Relaxed crystal structures

Sc2Se2BrCl (Pmm2), relaxed in HSE06+D3:
{"group": "Pmm2", "cell": {"a": 3.738, "b": 5.309, "c": 7.44}, "sites": [["Sc", "1a", 0, 0, 0], ["Sc", "1d", 0.5, 0.5, 0.2829], ["Se", "1b", 0, 0.5, 0.0264], ["Se", "1c", 0.5, 0, 0.2591], ["Br", "1b", 0, 0.5, 0.5307], ["Cl", "1c", 0.5, 0, 0.7785]]}

NaScSe2 (R-3m), relaxed in HSE06+D3:
{"group": "R-3m", "cell": {"a": 3.852, "c": 20.124}, "sites": [["Na", "3a", 0, 0, 0], ["Sc", "3b", 0, 0, 0.5], ["Se", "6c", 0, 0, 0.2415]]}

Sc2Se3 (C2/m), relaxed in HSE06+D3:
{"group": "C2/m", "cell": {"a": 6.536, "b": 11.314, "c": 6.517, "beta": 109.58}, "sites": [["Sc", "2b", 0, 0.5, 0], ["Sc", "2c", 0, 0, 0.5], ["Sc", "4h", 0, 0.6658, 0.5], ["Se", "4i", 0.2494, 0, 0.2458], ["Se", "8j", 0.2491, 0.3337, 0.249]]}

ScMgAsSe (P4/mmm), relaxed in HSE06+D3:
{"group": "P4/mmm", "cell": {"a": 3.796, "c": 5.428}, "sites": [["Sc", "1a", 0, 0, 0], ["As", "1c", 0.5, 0.5, 0], ["Mg", "1d", 0.5, 0.5, 0.5], ["Se", "1b", 0, 0, 0.5]]}

Sc3AsSe2Br2 (Immm), relaxed in HSE06+D3:
{"group": "Immm", "cell": {"a": 3.79, "b": 5.33, "c": 18.899}, "sites": [["Sc", "2a", 0, 0, 0], ["Sc", "4i", 0, 0, 0.3963], ["As", "2d", 0.5, 0, 0.5], ["Se", "4j", 0.5, 0, 0.1003], ["Br", "4j", 0.5, 0, 0.3005]]}

ScCdAsSe (P3m1), relaxed in HSE06+D3:
{"group": "P3m1", "cell": {"a": 3.98, "c": 6.766}, "sites": [["Sc", "1a", 0, 0, 0], ["As", "1b", "1/3", "2/3", 0.2211], ["Cd", "1c", "2/3", "1/3", 0.4129], ["Se", "1c", "2/3", "1/3", 0.7912]]}

MgSc2Se4 (Cmmm), relaxed in HSE06+D3:
{"group": "Cmmm", "cell": {"a": 7.653, "b": 10.357, "c": 3.814}, "sites": [["Mg", "2a", 0, 0, 0], ["Sc", "4f", 0.25, 0.25, 0.5], ["Se", "4h", 0.2422, 0, 0.5], ["Se", "4i", 0, 0.2645, 0]]}

Sc3AsSe2Cl2 (Immm), relaxed in HSE06+D3:
{"group": "Immm", "cell": {"a": 3.74, "b": 5.324, "c": 18.219}, "sites": [["Sc", "2a", 0, 0, 0], ["Sc", "4i", 0, 0, 0.391], ["As", "2d", 0.5, 0, 0.5], ["Se", "4j", 0.5, 0, 0.1048], ["Cl", "4j", 0.5, 0, 0.3015]]}

Sc3AsSe2I2 (Immm), relaxed in HSE06+D3:
{"group": "Immm", "cell": {"a": 3.878, "b": 5.326, "c": 20.231}, "sites": [["Sc", "2a", 0, 0, 0], ["Sc", "4i", 0, 0, 0.4051], ["As", "2d", 0.5, 0, 0.5], ["Se", "4j", 0.5, 0, 0.0926], ["I", "4j", 0.5, 0, 0.3035]]}

CuScSe2 (P3m1), relaxed in HSE06+D3:
{"group": "P3m1", "cell": {"a": 3.857, "c": 6.258}, "sites": [["Sc", "1a", 0, 0, 0], ["Se", "1b", "1/3", "2/3", 0.2549], ["Cu", "1c", "2/3", "1/3", 0.3988], ["Se", "1c", "2/3", "1/3", 0.7748]]}
